Relaxed crystal structures

LiAsO3 (R3c), no spin, relaxed in HSE06+D3:
{"group": "R3c", "cell": {"a": 4.782, "c": 12.414}, "sites": [["Li", "6a", 0, 0, 0.285], ["As", "6a", 0, 0, 0.0001], ["O", "18b", 0.0514, 0.3431, 0.0745]]}
